Relaxed surfaces of SiO4Cu28 (P-43m)

Miller indices refer to the conventional cell with roughly a = 7.3 Å. A slab's termination, or an adsorbate's site, needn't be the most stable one. Unless it was free, the lattice is the bulk crystal's, which may come from another functional.

A (100) slab (56 Cu, 8 O and 2 Si atoms), relaxed in RPBE with the first 33 atoms held:
66
Lattice="7.5137 0 0 0 7.5137 0 0 0 27.313" pbc="T T F"
O 0.942 0.942 10.804
Cu 2.975 0.983 10.764
Cu 4.677 2.837 10.786
Cu 0.983 2.975 10.764
Cu 6.531 4.539 10.764
Cu 2.837 4.677 10.786
Cu 4.539 6.531 10.764
O 6.572 6.572 10.804
Si 0 0 11.747
O 6.572 0.942 12.689
Cu 4.539 0.983 12.729
Cu 2.837 2.837 12.707
Cu 6.531 2.975 12.729
Cu 0.983 4.539 12.729
Cu 4.677 4.677 12.707
Cu 2.975 6.531 12.729
O 0.942 6.572 12.689
Cu 2.837 0.961 14.584
Cu 0.961 2.837 14.584
Cu 4.676 2.838 14.584
Cu 2.838 4.676 14.584
Cu 6.553 4.677 14.584
Cu 4.677 6.553 14.584
Cu 6.531 0.983 14.721
Cu 0.983 6.531 14.721
Cu 0.983 0.983 16.285
Cu 6.531 6.531 16.285
Cu 4.677 0.961 16.423
Cu 2.838 2.838 16.422
Cu 6.553 2.837 16.423
Cu 0.961 4.677 16.423
Cu 4.676 4.676 16.422
Cu 2.837 6.553 16.423
Cu 2.842 0.942 7.172
Cu 6.525 0.988 7.193
Cu 0.942 2.842 7.172
Cu 4.686 2.828 7.159
Cu 2.828 4.686 7.159
Cu 6.572 4.671 7.172
Cu 0.988 6.525 7.193
Cu 4.671 6.572 7.172
Cu 0.948 0.948 8.775
Cu 6.566 6.566 8.775
Cu 4.671 0.969 8.912
Cu 2.839 2.839 8.91
Cu 6.544 2.842 8.912
Cu 0.969 4.671 8.912
Cu 4.674 4.674 8.91
Cu 2.842 6.544 8.912
Cu 2.913 0.949 18.211
Cu 4.699 2.814 18.185
Cu 0.949 2.913 18.211
Cu 6.564 4.601 18.211
Cu 2.814 4.699 18.185
Cu 4.601 6.564 18.211
O 0.913 0.913 18.495
O 6.601 6.601 18.495
Si 0 0 19.548
Cu 2.872 2.872 19.911
Cu 4.642 4.642 19.911
Cu 4.651 0.969 19.95
Cu 6.544 2.863 19.95
Cu 0.969 4.651 19.95
Cu 2.863 6.544 19.95
O 6.558 0.956 20.499
O 0.956 6.558 20.499

A (100) slab (56 Cu, 8 O and 2 Si atoms), relaxed in RPBE with the first 33 atoms held:
66
Lattice="7.5137 0 0 0 7.5137 0 0 0 27.313" pbc="T T F"
Cu 2.842 0.942 5.922
Cu 6.525 0.988 5.943
Cu 0.942 2.842 5.922
Cu 4.686 2.828 5.909
Cu 2.828 4.686 5.909
Cu 6.572 4.671 5.922
Cu 0.988 6.525 5.943
Cu 4.671 6.572 5.922
Cu 0.948 0.948 7.525
Cu 6.566 6.566 7.525
Cu 4.671 0.969 7.662
Cu 2.839 2.839 7.66
Cu 6.544 2.842 7.662
Cu 0.969 4.671 7.662
Cu 4.674 4.674 7.66
Cu 2.842 6.544 7.662
Cu 2.975 0.983 9.514
Cu 4.677 2.837 9.536
Cu 0.983 2.975 9.514
Cu 6.531 4.539 9.514
Cu 2.837 4.677 9.536
Cu 4.539 6.531 9.514
O 0.942 0.942 9.554
O 6.572 6.572 9.554
Si 0 0 10.497
O 6.572 0.942 11.439
O 0.942 6.572 11.439
Cu 4.539 0.983 11.479
Cu 2.837 2.837 11.457
Cu 6.531 2.975 11.479
Cu 0.983 4.539 11.479
Cu 4.677 4.677 11.457
Cu 2.975 6.531 11.479
Cu 2.815 0.953 13.325
Cu 0.953 2.815 13.325
Cu 4.68 2.834 13.308
Cu 2.834 4.68 13.308
Cu 6.56 4.699 13.325
Cu 4.699 6.56 13.325
Cu 6.569 0.945 13.465
Cu 0.945 6.569 13.465
Cu 4.691 0.948 15.112
Cu 0.951 0.951 15.132
Cu 2.817 2.817 15.091
Cu 6.566 2.823 15.112
Cu 0.948 4.691 15.112
Cu 4.697 4.697 15.091
Cu 2.823 6.566 15.112
Cu 6.563 6.563 15.132
Cu 2.925 0.952 16.917
Cu 4.697 2.817 16.862
Cu 0.952 2.925 16.917
Cu 6.561 4.589 16.917
Cu 2.817 4.697 16.862
Cu 4.589 6.561 16.917
O 0.918 0.918 17.267
O 6.596 6.596 17.267
Si 0 0 18.313
Cu 2.878 2.878 18.603
Cu 4.636 4.636 18.603
Cu 4.654 0.977 18.656
Cu 6.537 2.86 18.656
Cu 0.977 4.654 18.656
Cu 2.86 6.537 18.656
O 6.552 0.962 19.249
O 0.962 6.552 19.249

A (100) slab (56 Cu, 8 O and 2 Si atoms), relaxed in RPBE with the first 33 atoms held:
66
Lattice="7.5137 0 0 0 7.5137 0 0 0 27.313" pbc="T T F"
O 6.558 0.956 5.564
O 0.956 6.558 5.564
Cu 4.651 0.969 6.113
Cu 6.544 2.863 6.113
Cu 0.969 4.651 6.113
Cu 2.863 6.544 6.113
Cu 2.872 2.872 6.152
Cu 4.642 4.642 6.152
Si 0 0 6.515
O 0.913 0.913 7.568
O 6.601 6.601 7.568
Cu 2.913 0.949 7.852
Cu 4.699 2.814 7.878
Cu 0.949 2.913 7.852
Cu 6.564 4.601 7.852
Cu 2.814 4.699 7.878
Cu 4.601 6.564 7.852
Cu 4.677 0.961 9.64
Cu 2.838 2.838 9.641
Cu 6.553 2.837 9.64
Cu 0.961 4.677 9.64
Cu 4.676 4.676 9.641
Cu 2.837 6.553 9.64
Cu 0.983 0.983 9.778
Cu 6.531 6.531 9.778
Cu 6.531 0.983 11.342
Cu 0.983 6.531 11.342
Cu 2.837 0.961 11.479
Cu 0.961 2.837 11.479
Cu 4.676 2.838 11.479
Cu 2.838 4.676 11.479
Cu 6.553 4.677 11.479
Cu 4.677 6.553 11.479
Cu 4.541 0.981 13.319
Cu 2.838 2.838 13.337
Cu 6.533 2.972 13.319
Cu 0.981 4.541 13.319
Cu 4.676 4.676 13.337
Cu 2.972 6.533 13.319
O 6.575 0.939 13.383
O 0.939 6.575 13.383
Si 0 0 14.33
O 0.938 0.938 15.285
Cu 2.976 0.989 15.277
Cu 4.676 2.837 15.257
Cu 0.989 2.976 15.277
Cu 6.525 4.538 15.277
Cu 2.837 4.676 15.257
Cu 4.538 6.525 15.277
O 6.576 6.576 15.285
Cu 4.669 0.969 17.139
Cu 2.839 2.839 17.138
Cu 6.545 2.845 17.139
Cu 0.969 4.669 17.139
Cu 4.674 4.674 17.138
Cu 2.845 6.545 17.139
Cu 0.946 0.946 17.303
Cu 6.567 6.567 17.303
Cu 2.848 0.944 18.886
Cu 6.516 0.997 18.871
Cu 0.944 2.848 18.886
Cu 4.683 2.83 18.892
Cu 2.83 4.683 18.892
Cu 6.57 4.666 18.886
Cu 0.997 6.516 18.871
Cu 4.666 6.57 18.886

A (100) slab with H added as an adsorbate (56 Cu, 1 H, 8 O and 2 Si atoms), relaxed in RPBE with the first 33 atoms held:
67
Lattice="7.5137 0 0 0 7.5137 0 0 0 27.313" pbc="T T F"
Cu 2.842 0.942 5.922
Cu 6.525 0.988 5.943
Cu 0.942 2.842 5.922
Cu 4.686 2.828 5.909
Cu 2.828 4.686 5.909
Cu 6.572 4.671 5.922
Cu 0.988 6.525 5.943
Cu 4.671 6.572 5.922
Cu 0.948 0.948 7.525
Cu 6.566 6.566 7.525
Cu 4.671 0.969 7.662
Cu 2.839 2.839 7.66
Cu 6.544 2.842 7.662
Cu 0.969 4.671 7.662
Cu 4.674 4.674 7.66
Cu 2.842 6.544 7.662
Cu 2.975 0.983 9.514
Cu 4.677 2.837 9.536
Cu 0.983 2.975 9.514
Cu 6.531 4.539 9.514
Cu 2.837 4.677 9.536
Cu 4.539 6.531 9.514
O 0.942 0.942 9.554
O 6.572 6.572 9.554
Si 0 0 10.497
O 6.572 0.942 11.439
O 0.942 6.572 11.439
Cu 4.539 0.983 11.479
Cu 2.837 2.837 11.457
Cu 6.531 2.975 11.479
Cu 0.983 4.539 11.479
Cu 4.677 4.677 11.457
Cu 2.975 6.531 11.479
Cu 2.819 0.953 13.338
Cu 0.958 2.814 13.332
Cu 4.684 2.828 13.327
Cu 2.833 4.673 13.314
Cu 6.564 4.689 13.333
Cu 4.696 6.553 13.334
Cu 6.576 0.956 13.474
Cu 0.949 6.539 13.475
Cu 0.966 0.939 15.135
Cu 4.693 0.946 15.127
Cu 2.816 2.817 15.132
Cu 0.95 4.673 15.142
Cu 4.699 4.68 15.106
Cu 2.828 6.559 15.124
Cu 6.554 6.553 15.119
Cu 6.574 2.812 15.156
Cu 2.93 0.947 16.935
Cu 4.701 2.81 16.918
Cu 2.824 4.688 16.889
Cu 4.595 6.547 16.923
Cu 0.945 2.927 16.958
Cu 6.57 4.571 16.965
O 6.612 6.569 17.231
O 0.924 0.905 17.281
Si 0.002 7.473 18.295
Cu 4.645 4.635 18.638
Cu 4.662 0.947 18.676
Cu 2.892 2.83 18.691
Cu 6.51 2.831 18.727
Cu 2.88 6.524 18.662
Cu 1.045 4.568 18.963
O 0.964 6.477 19.204
O 6.558 0.889 19.259
H 1.261 3.037 19.262

A (100) slab with H added as an adsorbate (56 Cu, 1 H, 8 O and 2 Si atoms), relaxed in RPBE with the first 33 atoms held:
67
Lattice="7.5137 0 0 0 7.5137 0 0 0 27.313" pbc="T T F"
O 6.558 0.956 5.564
O 0.956 6.558 5.564
Cu 4.651 0.969 6.113
Cu 6.544 2.863 6.113
Cu 0.969 4.651 6.113
Cu 2.863 6.544 6.113
Cu 2.872 2.872 6.152
Cu 4.642 4.642 6.152
Si 0 0 6.515
O 0.913 0.913 7.568
O 6.601 6.601 7.568
Cu 2.913 0.949 7.852
Cu 4.699 2.814 7.878
Cu 0.949 2.913 7.852
Cu 6.564 4.601 7.852
Cu 2.814 4.699 7.878
Cu 4.601 6.564 7.852
Cu 4.677 0.961 9.64
Cu 2.838 2.838 9.641
Cu 6.553 2.837 9.64
Cu 0.961 4.677 9.64
Cu 4.676 4.676 9.641
Cu 2.837 6.553 9.64
Cu 0.983 0.983 9.778
Cu 6.531 6.531 9.778
Cu 6.531 0.983 11.342
Cu 0.983 6.531 11.342
Cu 2.837 0.961 11.479
Cu 0.961 2.837 11.479
Cu 4.676 2.838 11.479
Cu 2.838 4.676 11.479
Cu 6.553 4.677 11.479
Cu 4.677 6.553 11.479
Cu 4.539 0.983 13.331
Cu 2.833 2.832 13.344
Cu 6.53 2.967 13.321
Cu 0.984 4.547 13.321
Cu 4.681 4.681 13.344
Cu 2.975 6.531 13.331
O 6.572 0.933 13.393
O 0.942 6.581 13.393
Si 0 0 14.344
O 0.922 0.948 15.306
Cu 2.97 0.983 15.289
Cu 4.665 2.845 15.264
Cu 0.996 2.979 15.288
Cu 6.518 4.535 15.288
Cu 2.849 4.668 15.264
Cu 4.543 6.531 15.289
O 6.592 6.565 15.306
Cu 4.68 0.979 17.134
Cu 6.544 2.846 17.132
Cu 0.97 4.668 17.132
Cu 2.833 6.535 17.134
Cu 2.85 2.812 17.175
Cu 4.664 4.702 17.175
Cu 1.034 0.933 17.324
Cu 6.479 6.581 17.324
Cu 6.566 1.021 18.86
Cu 4.709 2.849 18.897
Cu 0.942 2.85 18.887
Cu 2.804 4.665 18.897
Cu 6.571 4.664 18.887
Cu 0.947 6.492 18.86
Cu 2.866 0.91 19.011
Cu 4.648 6.604 19.011
H 3.757 0 20.078

A (100) slab with H added as an adsorbate (56 Cu, 1 H, 8 O and 2 Si atoms), relaxed in RPBE with the first 33 atoms held:
67
Lattice="7.5137 0 0 0 7.5137 0 0 0 27.313" pbc="T T F"
Cu 2.842 0.942 5.922
Cu 6.525 0.988 5.943
Cu 0.942 2.842 5.922
Cu 4.686 2.828 5.909
Cu 2.828 4.686 5.909
Cu 6.572 4.671 5.922
Cu 0.988 6.525 5.943
Cu 4.671 6.572 5.922
Cu 0.948 0.948 7.525
Cu 6.566 6.566 7.525
Cu 4.671 0.969 7.662
Cu 2.839 2.839 7.66
Cu 6.544 2.842 7.662
Cu 0.969 4.671 7.662
Cu 4.674 4.674 7.66
Cu 2.842 6.544 7.662
Cu 2.975 0.983 9.514
Cu 4.677 2.837 9.536
Cu 0.983 2.975 9.514
Cu 6.531 4.539 9.514
Cu 2.837 4.677 9.536
Cu 4.539 6.531 9.514
O 0.942 0.942 9.554
O 6.572 6.572 9.554
Si 0 0 10.497
O 6.572 0.942 11.439
O 0.942 6.572 11.439
Cu 4.539 0.983 11.479
Cu 2.837 2.837 11.457
Cu 6.531 2.975 11.479
Cu 0.983 4.539 11.479
Cu 4.677 4.677 11.457
Cu 2.975 6.531 11.479
Cu 2.82 0.957 13.327
Cu 0.955 2.82 13.324
Cu 4.678 2.835 13.313
Cu 2.834 4.68 13.311
Cu 6.557 4.693 13.327
Cu 4.694 6.559 13.324
Cu 6.56 0.954 13.467
Cu 0.95 6.564 13.468
Cu 4.695 0.943 15.121
Cu 0.954 0.96 15.116
Cu 2.811 2.818 15.108
Cu 6.571 2.819 15.121
Cu 0.943 4.692 15.116
Cu 4.696 4.703 15.108
Cu 2.822 6.57 15.116
Cu 6.554 6.56 15.116
Cu 2.914 0.942 16.9
Cu 4.706 2.807 16.875
Cu 0.936 2.925 16.935
Cu 6.571 4.599 16.9
Cu 2.808 4.705 16.87
Cu 4.589 6.578 16.935
O 0.922 0.923 17.382
O 6.591 6.592 17.382
Si 0.112 7.401 18.345
Cu 2.879 2.885 18.608
Cu 4.629 4.634 18.608
Cu 4.549 1.025 18.698
Cu 6.489 2.965 18.698
Cu 1.023 4.584 18.728
Cu 2.93 6.491 18.728
O 6.66 0.853 19.43
O 1.015 6.499 19.364
H 6.856 0.658 20.362

A (100) slab with Cl added as an adsorbate (1 Cl, 56 Cu, 8 O and 2 Si atoms), relaxed in RPBE with the first 33 atoms held:
67
Lattice="7.5137 0 0 0 7.5137 0 0 0 27.313" pbc="T T F"
O 6.558 0.956 5.564
O 0.956 6.558 5.564
Cu 4.651 0.969 6.113
Cu 6.544 2.863 6.113
Cu 0.969 4.651 6.113
Cu 2.863 6.544 6.113
Cu 2.872 2.872 6.152
Cu 4.642 4.642 6.152
Si 0 0 6.515
O 0.913 0.913 7.568
O 6.601 6.601 7.568
Cu 2.913 0.949 7.852
Cu 4.699 2.814 7.878
Cu 0.949 2.913 7.852
Cu 6.564 4.601 7.852
Cu 2.814 4.699 7.878
Cu 4.601 6.564 7.852
Cu 4.677 0.961 9.64
Cu 2.838 2.838 9.641
Cu 6.553 2.837 9.64
Cu 0.961 4.677 9.64
Cu 4.676 4.676 9.641
Cu 2.837 6.553 9.64
Cu 0.983 0.983 9.778
Cu 6.531 6.531 9.778
Cu 6.531 0.983 11.342
Cu 0.983 6.531 11.342
Cu 2.837 0.961 11.479
Cu 0.961 2.837 11.479
Cu 4.676 2.838 11.479
Cu 2.838 4.676 11.479
Cu 6.553 4.677 11.479
Cu 4.677 6.553 11.479
Cu 4.54 0.983 13.332
Cu 2.833 2.832 13.348
Cu 6.53 2.968 13.325
Cu 0.984 4.546 13.325
Cu 4.681 4.682 13.348
Cu 2.974 6.531 13.332
O 6.574 0.935 13.394
O 0.939 6.578 13.394
Si 0 0 14.345
O 0.927 0.946 15.304
Cu 2.975 0.98 15.295
Cu 4.661 2.839 15.275
Cu 1 2.979 15.297
Cu 6.514 4.535 15.297
Cu 2.852 4.675 15.275
Cu 4.538 6.534 15.295
O 6.587 6.567 15.304
Cu 6.537 2.833 17.126
Cu 0.976 4.681 17.126
Cu 4.643 0.959 17.2
Cu 2.85 2.806 17.18
Cu 4.664 4.708 17.18
Cu 2.87 6.555 17.2
Cu 1.036 0.921 17.326
Cu 6.478 6.593 17.326
Cu 6.578 1.027 18.868
Cu 0.92 2.863 18.88
Cu 4.722 2.87 18.898
Cu 2.792 4.644 18.898
Cu 6.594 4.651 18.88
Cu 0.935 6.486 18.868
Cu 2.789 0.996 19.071
Cu 4.724 6.517 19.071
Cl 3.757 0 20.917

A (100) slab with Cl added as an adsorbate (1 Cl, 56 Cu, 8 O and 2 Si atoms), relaxed in RPBE with the first 33 atoms held:
67
Lattice="7.5137 0 0 0 7.5137 0 0 0 27.313" pbc="T T F"
O 6.558 0.956 5.564
O 0.956 6.558 5.564
Cu 4.651 0.969 6.113
Cu 6.544 2.863 6.113
Cu 0.969 4.651 6.113
Cu 2.863 6.544 6.113
Cu 2.872 2.872 6.152
Cu 4.642 4.642 6.152
Si 0 0 6.515
O 0.913 0.913 7.568
O 6.601 6.601 7.568
Cu 2.913 0.949 7.852
Cu 4.699 2.814 7.878
Cu 0.949 2.913 7.852
Cu 6.564 4.601 7.852
Cu 2.814 4.699 7.878
Cu 4.601 6.564 7.852
Cu 4.677 0.961 9.64
Cu 2.838 2.838 9.641
Cu 6.553 2.837 9.64
Cu 0.961 4.677 9.64
Cu 4.676 4.676 9.641
Cu 2.837 6.553 9.64
Cu 0.983 0.983 9.778
Cu 6.531 6.531 9.778
Cu 6.531 0.983 11.342
Cu 0.983 6.531 11.342
Cu 2.837 0.961 11.479
Cu 0.961 2.837 11.479
Cu 4.676 2.838 11.479
Cu 2.838 4.676 11.479
Cu 6.553 4.677 11.479
Cu 4.677 6.553 11.479
Cu 4.54 0.981 13.322
Cu 2.835 2.834 13.343
Cu 6.534 2.966 13.322
Cu 0.983 4.546 13.323
Cu 4.683 4.682 13.339
Cu 2.969 6.53 13.33
O 6.57 0.931 13.394
O 0.933 6.575 13.392
Si 0.002 0.004 14.347
O 0.943 0.959 15.281
Cu 2.984 0.992 15.286
Cu 4.679 2.839 15.262
Cu 0.996 2.99 15.297
Cu 6.519 4.553 15.272
Cu 2.858 4.672 15.259
Cu 4.557 6.536 15.266
O 6.598 6.587 15.332
Cu 6.552 2.851 17.103
Cu 0.982 4.712 17.133
Cu 2.844 6.549 17.111
Cu 4.647 0.946 17.179
Cu 2.852 2.824 17.163
Cu 4.675 4.71 17.151
Cu 1.007 0.909 17.31
Cu 6.556 6.587 17.366
Cu 6.554 1.043 18.859
Cu 0.918 2.862 18.852
Cu 4.737 2.853 18.869
Cu 2.829 4.619 18.906
Cu 6.588 4.65 18.886
Cu 1.011 6.505 18.936
Cu 2.832 1.063 19.009
Cu 4.685 6.559 18.988
Cl 2.94 6.857 20.687

A (100) slab with Cl added as an adsorbate (1 Cl, 56 Cu, 8 O and 2 Si atoms), relaxed in RPBE with the first 33 atoms held:
67
Lattice="7.5137 0 0 0 7.5137 0 0 0 27.313" pbc="T T F"
Cu 2.842 0.942 5.922
Cu 6.525 0.988 5.943
Cu 0.942 2.842 5.922
Cu 4.686 2.828 5.909
Cu 2.828 4.686 5.909
Cu 6.572 4.671 5.922
Cu 0.988 6.525 5.943
Cu 4.671 6.572 5.922
Cu 0.948 0.948 7.525
Cu 6.566 6.566 7.525
Cu 4.671 0.969 7.662
Cu 2.839 2.839 7.66
Cu 6.544 2.842 7.662
Cu 0.969 4.671 7.662
Cu 4.674 4.674 7.66
Cu 2.842 6.544 7.662
Cu 2.975 0.983 9.514
Cu 4.677 2.837 9.536
Cu 0.983 2.975 9.514
Cu 6.531 4.539 9.514
Cu 2.837 4.677 9.536
Cu 4.539 6.531 9.514
O 0.942 0.942 9.554
O 6.572 6.572 9.554
Si 0 0 10.497
O 6.572 0.942 11.439
O 0.942 6.572 11.439
Cu 4.539 0.983 11.479
Cu 2.837 2.837 11.457
Cu 6.531 2.975 11.479
Cu 0.983 4.539 11.479
Cu 4.677 4.677 11.457
Cu 2.975 6.531 11.479
Cu 2.818 0.954 13.338
Cu 0.954 2.818 13.338
Cu 4.681 2.831 13.323
Cu 2.831 4.681 13.323
Cu 6.561 4.693 13.339
Cu 4.693 6.561 13.339
Cu 6.564 0.945 13.475
Cu 0.945 6.564 13.475
Cu 4.689 0.948 15.136
Cu 0.95 0.95 15.14
Cu 2.817 2.817 15.112
Cu 6.562 2.819 15.133
Cu 0.948 4.689 15.136
Cu 4.696 4.696 15.105
Cu 2.819 6.562 15.133
Cu 6.555 6.555 15.136
Cu 2.92 0.967 16.935
Cu 4.669 2.82 16.9
Cu 0.967 2.92 16.935
Cu 6.56 4.581 16.938
Cu 2.82 4.669 16.9
Cu 4.581 6.56 16.938
O 6.606 6.606 17.228
O 0.925 0.925 17.278
Si 7.508 7.508 18.307
Cu 4.668 4.668 18.629
Cu 4.635 0.918 18.691
Cu 6.514 2.832 18.661
Cu 2.89 2.89 18.744
Cu 0.918 4.635 18.691
Cu 2.832 6.514 18.661
O 6.533 0.946 19.235
O 0.946 6.533 19.235
Cl 2.655 2.655 20.867
